Relaxed structures from a DFT study of an O vacancy near the interface of amorphous HfO2 on amorphous InGaZnO4

They can include metastable forms and reference structures, such as a clean host or a free molecule. Learned potentials proposed many of the starting structures, and made any amorphous part.

A reaction's end (Ga20HHf40In20O159Zn20, charge +1), relaxed in r2SCAN:
260
Lattice="11 0 0 0 11 0 0 0 26.3517" pbc="T T T"
O 7.908 1.216 0.047
O 6.071 8.404 0.118
In 1.728 9.307 0.251
O 5.207 0.095 0.448
O 4.363 5.685 0.425
Ga 0.793 4.337 0.702
O 3.452 8.262 0.654
O 10.35 5.596 0.887
Zn 5.251 2.03 0.997
In 9.672 2.034 1.002
O 0.206 7.947 1.134
O 7.66 9.852 1.488
O 7.194 5.377 1.641
Zn 6.952 7.431 1.577
In 4.868 9.563 1.808
In 1.903 1.025 1.911
O 0.686 2.79 1.929
In 9.692 9.527 1.895
O 0.743 10.284 1.861
O 1.816 5.329 1.984
Zn 7.274 0.628 2.089
O 3.653 2.167 2.17
In 3.634 6.591 2.192
Ga 8.989 5.503 2.26
O 8.751 7.455 2.299
O 6.592 2.413 2.393
Ga 0.66 6.758 2.491
O 9.262 0.811 2.701
O 9.222 3.65 2.675
O 5.361 7.733 2.774
O 3.219 10.448 2.812
Zn 2.976 3.788 2.89
Zn 6.205 4.212 2.925
O 2.003 7.822 3.109
O 5.855 10.842 3.395
O 4.516 4.897 3.464
O 10.452 5.93 3.644
Ga 1.644 9.614 3.581
Zn 4.254 0.945 3.704
In 0.105 3.833 3.794
Zn 8.16 2.452 3.909
O 10.324 9.267 3.944
O 1.23 0.615 4.095
O 7.654 5.969 4.5
In 9.107 7.593 4.537
In 10.201 0.351 4.632
O 1.999 3.983 4.563
In 5.768 7.187 4.759
Ga 6.833 10.377 4.858
O 6.761 3.277 5.039
O 3.654 6.815 4.957
O 7.28 8.645 4.987
O 8.167 0.677 5.241
O 10.195 2.628 5.202
O 3.743 1.739 5.376
O 2.085 9.438 5.428
In 3.639 4.804 5.563
Ga 7.261 4.818 5.894
In 2.032 0.624 6.096
Zn 5.421 2.161 6.084
Ga 2.995 8.01 6.142
O 5.962 0.088 6.334
O 5.638 5.613 6.317
O 9.908 7.515 6.483
O 10.976 10.733 6.514
O 4.758 8.463 6.717
Zn 0.382 8.793 6.798
Ga 10.628 3.057 6.953
Ga 7.731 0.974 7.102
O 0.073 4.772 7.426
O 8.335 4.892 7.391
O 1.811 7.438 7.409
Ga 4.873 10.133 7.485
O 0.999 1.927 7.607
O 3.273 4.495 7.582
Ga 9.757 6.099 7.6
O 6.461 2.249 7.71
Zn 5.558 6.961 7.74
O 3.138 10.721 7.712
O 9.188 2.166 7.771
Zn 1.735 5.614 8.111
O 8.461 10.585 8.066
In 10.397 0.395 8.458
O 7.201 7.264 8.695
O 0.587 9.54 8.846
In 7.795 3.468 8.932
O 5.751 10.411 9.05
Zn 2.017 2.273 9.172
Ga 4.195 4.527 9.271
O 4.507 6.433 9.263
O 10.259 6.68 9.335
In 7.561 9.188 9.27
Ga 2.37 9.996 9.265
Zn 5.496 1.389 9.449
O 3.928 2.67 9.551
O 6.095 4.469 10.016
O 3.643 8.899 9.991
O 2.39 5.396 10.11
Ga 10.893 8.338 10.086
O 2.146 0.467 10.292
O 7.172 1.957 10.286
O 10.086 0.935 10.422
Ga 3.15 7.139 10.544
O 9.03 3.969 10.58
In 6.327 6.588 10.562
O 9.269 9.039 10.614
Ga 9.63 5.694 10.784
O 1.337 2.753 10.955
O 1.395 7.91 11.078
O 6.484 8.771 11.099
Ga 4.913 9.838 11.104
O 5.056 0.665 11.313
In 8.303 0.644 11.373
Zn 0.643 0.613 11.571
In 3.386 1.833 11.58
Ga 1.702 4.409 11.641
O 8.179 6.43 11.625
Zn 6.744 3.328 11.709
O 10.999 5.216 11.912
O 4.54 6.743 11.882
O 3.495 3.916 12.133
In 9.86 3.227 12.441
In 8.575 8.442 12.561
O 0.281 9.957 12.576
O 4.213 9.406 12.778
O 7.924 2.167 12.897
Ga 4.458 5.223 12.889
Ga 1.056 8.333 12.966
O 8.09 10.502 13.047
O 6.183 4.525 13.147
O 10.774 1.56 13.209
O 2.647 1.012 13.338
O 2.011 6.699 13.448
O 10.389 7.485 13.357
Zn 5.506 8.238 13.468
O 1.183 3.92 13.592
Zn 7.758 5.785 13.701
O 7.205 7.616 13.844
O 9.387 4.599 13.985
Zn 10.258 10.72 13.96
Hf 0.222 5.727 14.122
Zn 3.283 10.318 14.157
Hf 1.429 2.125 14.464
Hf 7.431 0.982 14.638
O 4.252 5.516 14.717
O 1.846 8.862 14.746
O 5.662 2.268 15.072
Hf 2.986 7.136 15.265
O 4.706 8.217 15.311
Hf 5.671 4.246 15.398
O 8.975 10.895 15.415
O 0.669 0.323 15.537
O 8.439 2.368 15.739
O 7.342 5.215 15.674
O 6.093 10.846 15.728
O 2.882 2.621 15.847
O 1.645 5.657 15.831
O 0.102 2.803 15.938
O 10.196 6.033 15.905
O 3.364 10.727 16.066
Hf 9.186 4.285 16.189
Hf 4.522 1.274 16.518
Hf 10.011 1.173 16.593
Hf 1.31 9.739 16.709
Hf 5.821 9.057 16.759
O 7.512 8.096 16.919
O 2.399 7.859 17.138
O 10.801 8.28 17.133
O 5.383 4.292 17.337
Hf 0.595 6.424 17.434
Hf 1.758 3.364 17.47
O 10.878 4.355 17.647
O 5.082 7.417 17.904
O 10.457 10.62 17.861
O 5.843 1.478 18.042
O 8.304 4.641 17.96
Hf 6.733 6.123 18.138
Hf 9.036 8.787 18.129
O 9.335 2.017 18.329
O 3.465 2.29 18.265
O 2.243 10.271 18.354
O 2.111 5.152 18.548
O 5.099 9.93 18.53
O 7.96 10.434 18.596
O 1.024 1.987 18.657
Hf 3.541 8.507 19.002
Hf 5.209 3.229 19.146
O 8.11 7.203 19.175
Hf 9.809 3.836 19.304
O 10.59 6.122 19.319
Hf 6.291 0.261 19.748
Hf 9.628 0.47 19.656
Hf 2.551 0.856 19.666
O 5.825 5.313 19.696
O 1.664 7.778 19.687
O 9.973 8.876 19.99
O 6.836 2.516 20.158
O 4.546 1.279 20.377
Hf 1.395 5.771 20.364
O 8.609 4.821 20.543
O 0.465 0.197 20.624
O 2.975 9.936 20.618
O 0.43 4.036 20.714
O 4.264 7.611 20.656
O 9.612 2.274 20.832
O 4.152 3.836 20.787
Hf 9.268 6.749 20.877
O 8.091 0.191 20.958
Hf 0.793 9.133 21.026
O 2.261 1.995 21.38
O 5.971 9.931 21.457
Hf 4.694 5.72 21.571
Hf 7.573 3.509 21.727
Hf 0.373 2.254 21.848
O 0.18 7.031 21.754
O 7.882 7.838 21.85
O 2.569 5.936 21.976
Hf 4.178 9.224 22.239
Hf 4.109 2.336 22.31
O 6.535 5.174 22.282
Hf 7.88 9.782 22.402
O 2.074 8.706 22.608
O 10.062 9.546 22.574
O 4.001 0.23 22.847
O 6.146 2.395 22.835
O 9.004 5.679 22.831
O 5.104 7.367 23.079
O 4.162 4.285 23.215
O 0.573 0.84 23.45
O 8.624 2.968 23.426
Hf 1.553 6.971 23.427
O 0.377 3.424 23.503
Hf 7.25 6.715 23.529
O 8.496 0.084 24.046
O 7.243 8.741 24.133
O 3.24 2.133 24.32
Hf 9.729 4.511 24.303
Hf 10.393 10.403 24.364
O 6.109 0.306 24.548
O 3.978 9.252 24.497
Hf 7.194 1.995 24.593
O 0.137 6.034 24.615
O 2.976 6.322 24.684
Hf 4.093 0.226 24.865
O 5.923 5.845 24.895
O 0.614 8.632 24.896
Hf 1.157 2.066 24.993
Hf 3.947 4.352 25.167
O 8.526 6.29 25.235
Hf 4.6 7.41 25.306
H 8.114 3.778 25.573
O 5.599 3.069 25.703
Hf 7.281 10.025 25.777
O 10.821 0.775 25.938
O 10.571 3.337 25.906
Hf 10.161 7.289 25.873
O 9.297 9.232 25.897
O 2.155 3.723 25.959
O 2.38 0.372 26.112
Zn 6.924 4.8 26.18

A reaction's end (Ga20HHf40In20O159Zn20, charge +1), relaxed in r2SCAN:
260
Lattice="11 0 0 0 11 0 0 0 26.3517" pbc="T T T"
O 7.886 1.183 0.037
O 6.058 8.433 0.113
In 1.726 9.298 0.257
O 5.197 0.069 0.442
H 9.526 4.911 0.503
O 4.351 5.666 0.488
Ga 0.868 4.318 0.696
O 3.443 8.256 0.663
O 10.191 5.545 0.85
In 9.631 2.075 0.935
Zn 5.151 1.975 0.967
O 0.153 7.861 1.157
O 7.225 5.479 1.541
Zn 6.975 7.491 1.534
O 7.648 9.857 1.488
In 4.848 9.571 1.819
O 0.707 10.265 1.832
In 1.852 1.025 1.887
O 0.649 2.816 1.948
In 9.665 9.538 1.906
Zn 7.238 0.656 2.04
O 1.728 5.388 1.969
O 3.595 2.168 2.17
In 3.596 6.624 2.206
O 6.49 2.46 2.361
Zn 5.968 4.305 2.388
O 8.707 7.528 2.459
Ga 0.639 6.812 2.599
O 9.208 0.911 2.683
Ga 8.736 5.593 2.704
O 9.161 3.746 2.775
O 5.359 7.743 2.769
O 3.192 10.463 2.806
Zn 2.928 3.787 2.894
O 1.997 7.874 3.133
O 4.482 4.907 3.397
O 5.844 10.876 3.387
Ga 1.607 9.662 3.61
Zn 4.22 0.963 3.708
O 10.454 5.984 3.731
Zn 7.986 2.515 3.808
In 0.069 3.86 3.809
O 10.352 9.348 3.957
O 1.22 0.622 4.08
O 7.765 5.937 4.457
In 10.18 0.452 4.631
O 1.979 4.049 4.551
In 9.125 7.734 4.637
In 5.755 7.206 4.738
O 3.641 6.805 4.939
Ga 6.807 10.398 4.859
O 7.248 8.656 5.035
O 10.273 2.624 5.244
O 6.798 3.183 5.18
O 8.158 0.654 5.252
O 3.712 1.772 5.38
O 2.086 9.453 5.447
In 3.664 4.791 5.538
Ga 7.291 4.784 5.858
In 2.017 0.641 6.111
Zn 5.386 2.145 6.139
Ga 2.993 8.005 6.131
O 5.692 5.653 6.241
O 5.926 0.094 6.33
O 10.976 10.766 6.513
O 9.911 7.569 6.551
O 4.754 8.454 6.706
Zn 0.411 8.831 6.835
Ga 10.647 3.076 6.986
Ga 7.732 0.995 7.094
O 0.081 4.796 7.444
O 8.338 4.909 7.381
O 1.822 7.441 7.411
Ga 4.867 10.121 7.489
O 1.008 1.939 7.642
O 3.32 4.51 7.56
Ga 9.754 6.113 7.624
Zn 5.578 6.954 7.723
O 3.138 10.727 7.72
O 6.444 2.217 7.764
O 9.187 2.185 7.776
Zn 1.762 5.613 8.099
O 8.457 10.606 8.072
In 10.393 0.41 8.463
O 7.216 7.265 8.684
In 7.795 3.472 8.935
O 0.593 9.552 8.856
O 5.75 10.39 9.052
Zn 2.028 2.267 9.201
O 4.524 6.433 9.247
Ga 4.213 4.525 9.271
In 7.57 9.19 9.264
Ga 2.379 10 9.274
O 10.261 6.69 9.352
Zn 5.513 1.379 9.461
O 3.935 2.673 9.561
O 6.107 4.473 10.01
O 3.649 8.894 9.988
O 2.41 5.386 10.101
Ga 10.899 8.347 10.097
O 2.165 0.463 10.313
O 7.187 1.962 10.308
O 10.1 0.941 10.431
Ga 3.161 7.134 10.534
O 9.044 3.969 10.577
In 6.34 6.588 10.554
O 9.273 9.051 10.617
Ga 9.643 5.692 10.793
O 1.339 2.749 10.975
O 1.405 7.903 11.075
O 6.495 8.762 11.097
Ga 4.924 9.828 11.099
O 5.07 0.655 11.313
In 8.316 0.635 11.379
Zn 0.656 0.603 11.579
In 3.407 1.829 11.593
Ga 1.718 4.408 11.643
O 8.188 6.427 11.626
Zn 6.767 3.32 11.722
O 0.017 5.213 11.912
O 4.55 6.734 11.869
O 3.506 3.912 12.139
In 9.887 3.213 12.431
In 8.582 8.436 12.563
O 0.288 9.941 12.572
O 4.224 9.395 12.774
O 7.95 2.157 12.907
Ga 4.473 5.221 12.885
Ga 1.067 8.319 12.965
O 8.093 10.492 13.05
O 6.196 4.518 13.143
O 10.789 1.545 13.214
O 2.665 1.001 13.344
O 2.023 6.684 13.445
O 10.398 7.475 13.355
Zn 5.52 8.236 13.47
O 1.192 3.909 13.593
Zn 7.773 5.776 13.699
O 7.215 7.606 13.846
O 9.401 4.586 13.979
Zn 10.277 10.706 13.964
Hf 0.232 5.715 14.122
Zn 3.297 10.303 14.158
Hf 1.442 2.115 14.463
Hf 7.447 0.969 14.637
O 4.266 5.508 14.713
O 1.856 8.847 14.743
O 5.677 2.255 15.064
Hf 2.996 7.121 15.263
O 4.713 8.207 15.309
Hf 5.681 4.232 15.393
O 8.991 10.881 15.415
O 0.684 0.308 15.537
O 8.454 2.353 15.742
O 7.354 5.199 15.668
O 6.105 10.831 15.723
O 2.897 2.614 15.843
O 1.654 5.643 15.828
O 0.118 2.79 15.937
O 10.205 6.019 15.904
O 3.377 10.714 16.066
Hf 9.196 4.271 16.185
Hf 4.535 1.262 16.51
Hf 10.027 1.159 16.593
Hf 1.317 9.721 16.705
Hf 5.83 9.044 16.756
O 7.521 8.083 16.915
O 2.408 7.84 17.136
O 10.809 8.263 17.131
O 5.394 4.276 17.332
Hf 0.604 6.408 17.433
Hf 1.768 3.348 17.467
O 10.886 4.339 17.646
O 5.089 7.4 17.9
O 10.464 10.603 17.86
O 5.855 1.462 18.033
O 8.312 4.629 17.956
Hf 6.738 6.107 18.138
Hf 9.043 8.77 18.125
O 9.345 2.005 18.326
O 3.477 2.274 18.257
O 2.251 10.245 18.35
O 2.119 5.138 18.547
O 5.105 9.912 18.527
O 1.038 1.959 18.642
O 7.968 10.418 18.59
Hf 3.549 8.484 19
Hf 5.22 3.211 19.14
O 8.113 7.191 19.174
Hf 9.811 3.827 19.301
O 10.595 6.106 19.317
Hf 9.631 0.456 19.649
Hf 2.569 0.835 19.649
Hf 6.299 0.241 19.743
O 5.832 5.293 19.692
O 1.67 7.76 19.686
O 9.978 8.854 19.991
O 6.849 2.505 20.149
O 4.56 1.263 20.364
Hf 1.398 5.754 20.362
O 8.618 4.812 20.547
O 0.466 0.18 20.622
O 2.985 9.915 20.613
O 0.44 4.014 20.703
O 4.27 7.584 20.657
O 9.617 2.261 20.825
O 4.156 3.818 20.781
Hf 9.271 6.744 20.876
O 8.096 0.18 20.951
Hf 0.8 9.113 21.027
O 2.275 1.973 21.354
O 5.981 9.907 21.437
Hf 4.701 5.69 21.57
Hf 7.582 3.489 21.725
Hf 0.388 2.22 21.822
O 0.188 7.013 21.753
O 7.886 7.827 21.855
O 2.573 5.906 21.978
Hf 4.191 9.203 22.231
Hf 4.114 2.32 22.3
O 6.54 5.159 22.279
Hf 7.886 9.774 22.4
O 2.086 8.684 22.603
O 10.07 9.531 22.58
O 4.028 0.201 22.822
O 6.151 2.389 22.821
O 8.997 5.676 22.832
O 5.11 7.34 23.086
O 4.176 4.267 23.225
O 0.579 0.832 23.434
O 8.635 2.942 23.429
Hf 1.583 6.947 23.423
O 0.399 3.404 23.477
Hf 7.22 6.714 23.53
O 8.495 0.07 24.035
O 7.204 8.757 24.117
O 3.192 2.072 24.248
Hf 9.762 4.495 24.227
Hf 10.389 10.429 24.354
O 6.103 0.317 24.546
O 3.987 9.236 24.491
Hf 7.161 2.044 24.609
O 0.153 6.041 24.614
O 2.994 6.331 24.704
Hf 4.093 0.214 24.84
O 5.936 5.81 24.95
O 0.626 8.662 24.899
Hf 1.193 2.071 24.965
Hf 4.038 4.367 25.192
O 8.517 6.461 25.21
Hf 4.62 7.404 25.319
O 5.504 2.949 25.663
Hf 10.175 7.352 25.821
Hf 7.272 10.046 25.755
O 10.821 0.822 25.925
O 10.647 3.39 25.902
O 9.308 9.273 25.904
O 2.241 3.685 25.983
Zn 7.37 4.737 26.005
O 2.382 0.362 26.114

A reaction's end (Ga20HHf40In20O159Zn20, charge +1), relaxed in HSE06:
260
Lattice="11 0 0 0 11 0 0 0 26.3517" pbc="T T T"
O 7.916 1.234 0.047
O 6.076 8.418 0.126
In 1.726 9.31 0.259
O 4.361 5.698 0.415
O 5.206 0.098 0.456
O 3.45 8.274 0.645
Ga 0.794 4.332 0.704
O 10.363 5.603 0.877
Zn 5.245 2.031 1.006
In 9.678 2.03 1.001
O 0.195 7.953 1.136
O 7.707 9.866 1.467
O 7.2 5.371 1.644
Zn 6.945 7.418 1.577
In 4.866 9.562 1.797
In 1.898 1.02 1.911
O 0.694 2.789 1.932
In 9.701 9.498 1.901
O 0.741 10.279 1.867
O 1.822 5.336 1.971
Zn 7.281 0.627 2.087
O 3.636 2.161 2.173
Ga 9 5.503 2.242
In 3.635 6.595 2.173
O 8.745 7.443 2.304
O 6.577 2.407 2.408
Ga 0.663 6.755 2.482
O 9.257 0.855 2.721
O 9.237 3.663 2.667
O 5.349 7.734 2.765
O 3.224 10.446 2.793
Zn 2.977 3.791 2.889
Zn 6.214 4.212 2.946
O 2.006 7.823 3.088
O 5.866 10.821 3.388
O 4.511 4.907 3.46
O 10.46 5.928 3.631
Ga 1.672 9.614 3.57
Zn 4.262 0.935 3.693
In 0.104 3.835 3.793
Zn 8.182 2.448 3.905
O 10.274 9.264 3.943
O 1.227 0.592 4.095
O 7.644 5.965 4.51
In 9.088 7.581 4.536
In 10.202 0.334 4.629
O 1.995 3.999 4.556
In 5.764 7.176 4.742
Ga 6.836 10.364 4.858
O 6.776 3.273 5.042
O 3.66 6.833 4.953
O 7.261 8.628 4.979
O 10.208 2.624 5.195
O 8.177 0.648 5.254
O 3.75 1.693 5.38
O 2.086 9.432 5.413
In 3.617 4.84 5.551
Ga 7.25 4.816 5.901
In 2.032 0.604 6.09
Zn 5.433 2.143 6.077
Ga 2.998 8.02 6.142
O 5.968 0.072 6.331
O 5.63 5.62 6.301
O 9.898 7.48 6.47
O 10.975 10.715 6.508
O 4.746 8.464 6.725
Zn 0.368 8.769 6.787
Ga 10.632 3.032 6.949
Ga 7.735 0.954 7.105
O 0.064 4.747 7.426
O 8.319 4.88 7.402
O 1.802 7.42 7.377
Ga 4.872 10.132 7.481
O 1 1.903 7.594
O 3.283 4.507 7.562
Ga 9.753 6.072 7.596
O 6.474 2.228 7.711
Zn 5.545 6.959 7.737
O 3.129 10.695 7.704
O 9.194 2.15 7.773
Zn 1.732 5.602 8.1
O 8.456 10.571 8.078
In 10.39 0.367 8.445
O 7.174 7.279 8.704
O 0.584 9.517 8.843
In 7.795 3.445 8.936
O 5.747 10.403 9.042
Zn 2.023 2.247 9.162
Ga 4.194 4.526 9.259
O 4.498 6.423 9.264
O 10.238 6.651 9.335
In 7.55 9.187 9.281
Ga 2.362 9.986 9.261
Zn 5.497 1.381 9.458
O 3.927 2.678 9.544
O 6.1 4.473 10.002
O 3.625 8.894 10.007
O 2.383 5.391 10.106
Ga 10.887 8.311 10.073
O 2.141 0.46 10.278
O 7.17 1.951 10.299
O 10.083 0.896 10.402
Ga 3.146 7.128 10.547
O 8.998 3.953 10.614
In 6.316 6.59 10.554
O 9.266 9.004 10.606
Ga 9.608 5.679 10.79
O 1.35 2.743 10.947
O 1.382 7.894 11.072
O 6.471 8.772 11.095
Ga 4.9 9.831 11.108
O 5.019 0.658 11.298
In 8.325 0.678 11.387
Zn 0.638 0.612 11.56
In 3.373 1.839 11.571
Ga 1.693 4.399 11.629
O 8.16 6.424 11.619
Zn 6.768 3.358 11.704
O 10.987 5.2 11.907
O 4.535 6.727 11.871
O 3.479 3.914 12.143
In 9.855 3.246 12.482
In 8.577 8.446 12.544
O 0.293 9.961 12.581
O 4.223 9.41 12.789
O 7.93 2.177 12.908
Ga 4.449 5.218 12.889
Ga 1.044 8.332 12.956
O 8.112 10.513 13.033
O 10.774 1.574 13.202
O 6.172 4.528 13.158
O 2.645 1.029 13.332
O 10.382 7.486 13.343
O 2.002 6.712 13.451
Zn 5.521 8.262 13.49
O 1.166 3.924 13.595
Zn 7.745 5.802 13.709
O 7.224 7.639 13.835
O 9.385 4.617 13.996
Zn 10.264 10.732 13.959
Hf 0.224 5.737 14.121
Zn 3.267 10.33 14.147
Hf 1.428 2.13 14.466
Hf 7.435 0.992 14.648
O 4.248 5.523 14.714
O 1.843 8.866 14.75
O 5.667 2.278 15.095
Hf 2.984 7.15 15.262
O 4.713 8.214 15.325
Hf 5.664 4.256 15.406
O 8.973 10.912 15.416
O 0.664 0.325 15.537
O 8.451 2.377 15.742
O 7.339 5.215 15.674
O 6.093 10.854 15.731
O 1.644 5.68 15.824
O 2.879 2.622 15.852
O 0.116 2.799 15.95
O 10.203 6.036 15.906
O 3.36 10.738 16.063
Hf 9.181 4.299 16.192
Hf 4.522 1.275 16.527
Hf 10.014 1.177 16.598
Hf 1.32 9.742 16.709
Hf 5.826 9.061 16.769
O 7.517 8.109 16.934
O 2.405 7.867 17.138
O 10.808 8.283 17.143
O 5.392 4.307 17.348
Hf 0.597 6.424 17.432
Hf 1.755 3.359 17.475
O 10.876 4.358 17.646
O 5.093 7.43 17.917
O 10.454 10.623 17.862
O 8.308 4.653 17.962
O 5.842 1.483 18.052
Hf 9.044 8.792 18.137
Hf 6.733 6.128 18.161
O 9.345 2.019 18.334
O 3.469 2.294 18.264
O 2.25 10.271 18.358
O 2.101 5.157 18.543
O 5.101 9.938 18.53
O 7.967 10.439 18.61
O 1.035 1.988 18.666
Hf 3.544 8.515 19.01
Hf 5.211 3.229 19.152
O 8.119 7.21 19.184
Hf 9.813 3.837 19.306
O 10.594 6.123 19.323
Hf 9.632 0.47 19.661
Hf 2.554 0.858 19.67
O 5.824 5.315 19.708
O 1.672 7.778 19.69
Hf 6.296 0.267 19.755
O 9.98 8.889 19.995
O 6.833 2.519 20.17
O 4.547 1.283 20.378
Hf 1.392 5.775 20.361
O 8.613 4.819 20.543
O 0.472 0.2 20.627
O 2.978 9.936 20.62
O 0.431 4.037 20.712
O 4.264 7.616 20.665
O 9.624 2.273 20.829
O 4.163 3.836 20.794
Hf 9.272 6.746 20.879
O 8.095 0.194 20.963
Hf 0.8 9.133 21.026
O 2.268 1.997 21.384
O 5.98 9.934 21.458
Hf 4.693 5.723 21.582
Hf 7.568 3.522 21.734
O 0.188 7.037 21.749
Hf 0.38 2.254 21.847
O 7.898 7.841 21.86
O 2.567 5.934 21.972
Hf 4.187 9.226 22.238
Hf 4.114 2.336 22.312
O 6.534 5.184 22.288
Hf 7.888 9.784 22.405
O 2.079 8.707 22.605
O 10.065 9.551 22.582
O 6.149 2.406 22.845
O 9.003 5.675 22.824
O 4.011 0.234 22.854
O 5.107 7.371 23.078
O 4.16 4.285 23.217
O 8.617 2.98 23.429
Hf 1.564 6.973 23.42
O 0.57 0.847 23.453
O 0.373 3.42 23.505
Hf 7.257 6.719 23.529
O 8.496 0.08 24.053
O 7.241 8.745 24.13
O 3.24 2.131 24.325
Hf 9.731 4.517 24.302
Hf 10.397 10.405 24.367
O 3.992 9.256 24.487
O 6.112 0.321 24.565
Hf 7.192 2.009 24.601
O 0.143 6.04 24.599
O 2.987 6.33 24.678
Hf 4.096 0.227 24.868
O 5.932 5.865 24.9
O 0.628 8.639 24.906
Hf 1.156 2.072 24.989
Hf 3.939 4.365 25.163
O 8.547 6.287 25.221
Hf 4.607 7.423 25.302
H 8.114 3.781 25.569
O 5.594 3.086 25.714
Hf 7.296 10.031 25.77
O 10.825 0.782 25.94
O 10.569 3.338 25.91
Hf 10.173 7.292 25.86
O 9.305 9.221 25.873
O 2.151 3.729 25.953
O 2.379 0.36 26.117
Zn 6.895 4.794 26.19
